Relaxed structures from a DFT study of Co on Si's site in Si (Fd-3m)

They can include metastable forms, forms that only their symmetry keeps from distorting, and reference structures, such as a clean host or a free molecule. Many lattices were held, and may come from another functional. Learned potentials proposed many of the starting structures, and made any amorphous part.

A supercell with the defect (1 Co and 215 Si atoms, charge -1, net moment 2 μB), relaxed in HSE06:
216
Lattice="16.3327 0 0 0 0 16.3327 0 -16.3327 0" pbc="T T T"
Si 0.679 -15.654 0.677
Si 6.132 -15.652 0.684
Si 11.572 -15.654 0.676
Si 3.401 -12.927 0.679
Si 8.85 -12.931 0.677
Si 14.291 -12.932 0.675
Si 0.679 -10.209 0.674
Si 6.124 -10.208 0.681
Si 11.571 -10.21 0.677
Si 3.4 -7.485 0.682
Si 8.847 -7.486 0.681
Si 14.291 -7.494 0.68
Si 0.681 -4.767 0.681
Si 6.121 -4.764 0.682
Si 11.568 -4.768 0.683
Si 3.402 -2.043 0.681
Si 8.842 -2.043 0.686
Si 14.292 -2.043 0.679
Si 4.765 -14.289 2.039
Si 10.211 -14.291 2.038
Si 15.652 -14.291 2.04
Si 2.042 -11.564 2.04
Si 7.487 -11.57 2.04
Si 12.932 -11.569 2.038
Si 4.762 -8.846 2.042
Si 10.209 -8.849 2.041
Si 15.653 -8.847 2.042
Si 2.04 -6.125 2.046
Si 7.484 -6.124 2.043
Si 12.931 -6.13 2.041
Si 4.759 -3.403 2.045
Si 10.207 -3.404 2.042
Si 15.652 -3.404 2.041
Si 2.041 -0.681 2.041
Si 7.484 -0.681 2.043
Si 12.931 -0.681 2.04
Si 8.843 -15.651 3.393
Si 14.291 -15.652 3.402
Si 3.403 -15.649 3.399
Si 0.681 -12.925 3.399
Si 6.124 -12.928 3.403
Si 11.571 -12.93 3.4
Si 3.401 -10.204 3.406
Si 8.847 -10.208 3.403
Si 14.291 -10.205 3.4
Si 0.678 -7.482 3.411
Si 6.123 -7.484 3.405
Si 11.569 -7.488 3.405
Si 3.397 -4.762 3.409
Si 8.845 -4.763 3.406
Si 14.29 -4.766 3.402
Si 0.677 -2.04 3.403
Si 6.125 -2.041 3.401
Si 11.568 -2.043 3.401
Si 10.195 -0.682 4.749
Si 2.042 -14.288 4.759
Si 7.489 -14.289 4.761
Si 12.928 -14.29 4.762
Si 4.762 -11.567 4.765
Si 10.21 -11.569 4.763
Si 15.651 -11.564 4.759
Si 2.039 -8.844 4.77
Si 7.485 -8.846 4.765
Si 12.932 -8.846 4.768
Si 4.759 -6.123 4.767
Si 10.209 -6.124 4.767
Si 15.652 -6.113 4.775
Si 2.037 -3.396 4.771
Si 7.482 -3.402 4.768
Si 12.931 -3.403 4.761
Si 4.77 -0.676 4.758
Si 15.651 -0.678 4.765
Si 11.547 -15.654 6.103
Si 0.679 -15.641 6.12
Si 6.129 -15.649 6.123
Si 3.402 -12.93 6.125
Si 8.847 -12.926 6.125
Si 14.297 -12.928 6.117
Si 0.681 -10.211 6.129
Si 6.121 -10.203 6.126
Si 11.571 -10.21 6.128
Si 3.395 -7.476 6.132
Si 8.846 -7.486 6.127
Si 14.291 -7.481 6.131
Si 6.12 -4.763 6.13
Si 11.571 -4.761 6.128
Si 0.668 -4.737 6.147
Si 3.41 -2.033 6.117
Si 8.848 -2.043 6.125
Si 14.279 -2.034 6.123
Si 4.771 -14.287 7.485
Si 10.207 -14.291 7.482
Si 15.63 -14.304 7.481
Si 2.034 -11.582 7.494
Si 7.487 -11.563 7.484
Si 12.933 -11.577 7.487
Si 4.756 -8.844 7.489
Si 10.212 -8.844 7.487
Si 15.652 -8.847 7.49
Si 2.033 -6.109 7.494
Si 7.483 -6.125 7.488
Si 12.937 -6.111 7.496
Si 4.757 -3.396 7.49
Si 10.21 -3.401 7.491
Si 15.647 -3.35 7.52
Si 2.059 -0.661 7.471
Si 7.487 -0.68 7.486
Si 12.9 -0.668 7.46
Si 8.85 -15.652 8.848
Si 14.317 -15.731 8.809
Si 3.412 -15.64 8.846
Si 0.677 -12.958 8.849
Si 6.129 -12.925 8.846
Si 3.398 -10.211 8.847
Si 8.852 -10.207 8.847
Si 14.294 -10.215 8.85
Si 6.118 -7.483 8.849
Si 11.574 -7.482 8.849
Si 8.848 -4.767 8.848
Si 11.576 -2.044 8.848
Si 11.582 -12.949 8.851
Si 0.676 -7.479 8.853
Si 3.386 -4.741 8.859
Si 14.285 -4.736 8.863
Si 6.126 -2.04 8.85
Si 0.685 -1.946 8.857
Si 2.048 -14.304 10.225
Si 7.487 -14.29 10.207
Si 12.961 -14.341 10.179
Si 4.768 -11.565 10.208
Si 10.216 -11.576 10.203
Si 15.655 -11.586 10.205
Si 2.038 -8.848 10.208
Si 7.485 -8.847 10.207
Si 12.934 -8.848 10.208
Si 4.756 -6.116 10.21
Si 10.203 -6.131 10.211
Si 15.65 -6.11 10.21
Si 2.017 -3.358 10.215
Si 7.487 -3.404 10.209
Si 12.927 -3.387 10.241
Si 4.763 -0.678 10.209
Si 10.213 -0.683 10.207
Co 15.634 -0.671 10.223
Si 0.725 -15.737 11.536
Si 6.126 -15.652 11.57
Si 11.585 -15.664 11.568
Si 14.303 -12.97 11.554
Si 3.41 -12.928 11.563
Si 8.852 -12.932 11.568
Si 0.678 -10.215 11.566
Si 6.126 -10.205 11.568
Si 11.579 -10.218 11.566
Si 3.396 -7.481 11.569
Si 8.848 -7.495 11.57
Si 14.292 -7.481 11.568
Si 6.128 -4.767 11.571
Si 11.56 -4.768 11.565
Si 0.666 -4.737 11.576
Si 3.409 -2.037 11.582
Si 8.849 -2.043 11.569
Si 14.298 -2.005 11.563
Si 4.764 -14.291 12.931
Si 10.217 -14.299 12.922
Si 15.678 -14.349 12.89
Si 2.04 -11.578 12.926
Si 7.489 -11.569 12.928
Si 12.944 -11.592 12.915
Si 10.215 -8.854 12.927
Si 4.759 -8.846 12.928
Si 15.653 -8.848 12.925
Si 2.033 -6.113 12.924
Si 7.488 -6.131 12.931
Si 12.929 -6.12 12.93
Si 4.77 -3.405 12.931
Si 10.206 -3.407 12.933
Si 15.619 -3.388 12.933
Si 7.488 -0.682 12.929
Si 12.918 -0.71 12.942
Si 2.07 -0.673 12.958
Si 3.424 -15.654 14.312
Si 8.851 -15.654 14.289
Si 14.292 -15.665 14.274
Si 0.675 -12.954 14.272
Si 6.127 -12.931 14.289
Si 11.575 -12.937 14.285
Si 3.398 -10.211 14.288
Si 8.851 -10.21 14.29
Si 14.294 -10.219 14.281
Si 0.679 -7.483 14.287
Si 6.122 -7.487 14.292
Si 11.573 -7.489 14.288
Si 3.401 -4.762 14.29
Si 8.845 -4.767 14.292
Si 14.295 -4.769 14.299
Si 0.68 -2.045 14.284
Si 6.129 -2.043 14.293
Si 11.554 -2.043 14.305
Si 7.489 -14.292 15.649
Si 12.939 -14.299 15.642
Si 4.764 -11.568 15.649
Si 10.212 -11.573 15.648
Si 15.656 -11.58 15.641
Si 12.934 -8.855 15.645
Si 2.04 -8.845 15.648
Si 15.653 -0.684 15.646
Si 2.043 -14.292 15.65
Si 7.486 -8.849 15.651
Si 4.761 -6.125 15.652
Si 10.21 -6.128 15.65
Si 15.65 -6.131 15.657
Si 2.037 -3.402 15.651
Si 7.486 -3.406 15.655
Si 12.927 -3.407 15.654
Si 4.777 -0.683 15.665
Si 10.199 -0.683 15.662
